Relaxed surfaces of AgInTeS (I212121)

Miller indices refer to the conventional cell with roughly a = 6.1 Å, b = 6.4 Å, c = 12.0 Å. A slab's termination, or an adsorbate's site, needn't be the most stable one. Unless it was free, the lattice is the bulk crystal's, which may come from another functional.

A (011) slab (6 Ag, 6 In, 6 S and 6 Te atoms), relaxed in r2SCAN with the first 10 atoms held:
24
Lattice="6.0788 0 0 3.0394 6.7973 0 0 0 30.2068" pbc="T T F"
Ag 3.039 5.045 11.799
S 4.559 0.073 12.804
In 6.079 1.995 13.404
Te 4.441 4.136 14.066
In 6.079 6.278 14.728
S 1.52 1.402 15.328
Ag 3.039 3.228 16.334
Te 7.716 5.612 16.868
Ag 6.079 1.198 17.403
S 4.559 3.024 18.408
S 7.723 4.074 7.466
Te 4.395 1.417 8.089
In 2.697 5.894 8.615
In 6.03 3.418 9.116
S 4.727 5.467 9.919
Ag 3.42 0.582 10.554
Te 1.597 2.668 11.249
In 6.036 4.961 18.974
Te 1.45 0.375 19.675
In 3.186 2.46 20.457
S 7.694 4.456 20.817
Ag 5.499 0.04 21.505
Ag 6.105 3.176 22.06
Te 4.09 1.812 22.992

A (102) slab (10 Ag, 10 In, 10 S and 10 Te atoms), relaxed in r2SCAN:
40
Lattice="6.3334 0 0 0 17.1029 0 0 0 23.4578" pbc="T T F"
Te 3.009 3.342 6.827
Te 3.198 11.814 7.324
S 3.345 7.391 7.37
S 3.097 15.863 7.476
Ag 4.024 1.026 7.849
In 4.375 5.249 8.102
In 4.334 9.471 8.147
Ag 4.54 14.088 8.356
Te 0.116 1.216 9.327
Ag 1.663 6.991 9.297
In 1.669 15.982 9.406
Ag 2.292 3.121 9.468
S 6.26 5.157 9.65
Te 0.212 9.443 9.733
In 1.653 11.878 9.652
S 0.236 13.9 9.728
In 4.953 1.105 11.647
Te 3.183 7.349 11.645
Ag 4.713 13.724 11.567
S 3.442 3.15 11.729
S 3.106 11.702 11.729
In 4.953 5.195 11.811
Te 3.183 16.054 11.813
Ag 4.713 9.679 11.891
S 0.236 9.503 13.73
Te 0.212 13.96 13.725
S 6.26 1.143 13.808
In 1.653 11.525 13.805
Ag 2.292 3.179 13.99
Te 0.116 5.084 14.131
In 1.669 7.421 14.051
Ag 1.663 16.412 14.161
Ag 4.54 9.316 15.102
In 4.334 13.932 15.311
In 4.375 1.052 15.356
Ag 4.024 5.274 15.609
S 3.097 7.541 15.982
Te 3.198 11.589 16.134
S 3.345 16.013 16.087
Te 3.009 2.958 16.631

A (101) slab (6 Ag, 6 In, 6 S and 6 Te atoms), relaxed in r2SCAN with the first 11 atoms held:
24
Lattice="6.3334 0 0 -3.1667 6.739 0 0 0 30.2639" pbc="T T F"
Ag 1.583 4.344 12.213
Te 0 2.052 12.625
In -1.583 6.636 13.371
S 3.324 4.683 14.087
In 4.75 2.729 14.802
Te 3.167 0.575 15.548
Ag 1.583 5.021 15.961
S -0.157 3.312 16.8
Ag 1.583 1.603 17.639
Te 3.167 6.049 18.051
In -1.583 3.895 18.797
Te 0.001 4.926 7.136
S 0.03 0.691 8.615
In 1.063 2.901 8.575
In -1.578 5.62 9.288
Te 3.257 3.366 10.143
Ag 4.73 0.953 10.562
S -0.184 6.033 11.375
S 3.335 1.931 19.464
In 1.591 6.729 20.269
Ag 1.358 1.849 20.913
Te 0.105 4.452 20.995
Ag -1.862 5.891 21.958
S 5.931 0.758 22.27

A (110) slab (6 Ag, 6 In, 6 S and 6 Te atoms), relaxed in r2SCAN with the first 8 atoms held:
24
Lattice="7.4459 0 0 -2.2711 7.0911 0 0 0 25.5577" pbc="T T F"
S 2.034 2.787 11.586
Ag 1.6 0.247 11.694
In 4.409 3.631 11.694
S 4.488 6.15 11.803
Te 0.73 6.103 13.802
Ag 0.987 3.299 13.887
In 3.354 7.006 13.887
Te 5.685 2.689 13.972
S 4.641 6.537 7.031
S 1.947 2.833 7.505
In 1.473 0.437 7.849
Ag 4.123 4.256 7.833
Te 5.712 2.653 9.441
Ag 3.947 6.871 9.416
In 0.838 3.695 9.553
Te 1.057 6.458 9.569
S 4.587 6.112 15.883
In 1.731 0.01 16.093
S 1.942 2.525 16.124
Ag 4.489 3.399 16.451
Ag 5.372 0.149 17.523
In 0.23 3.526 17.6
Te 0.695 6.137 18.389
Te 5.534 2.504 18.84
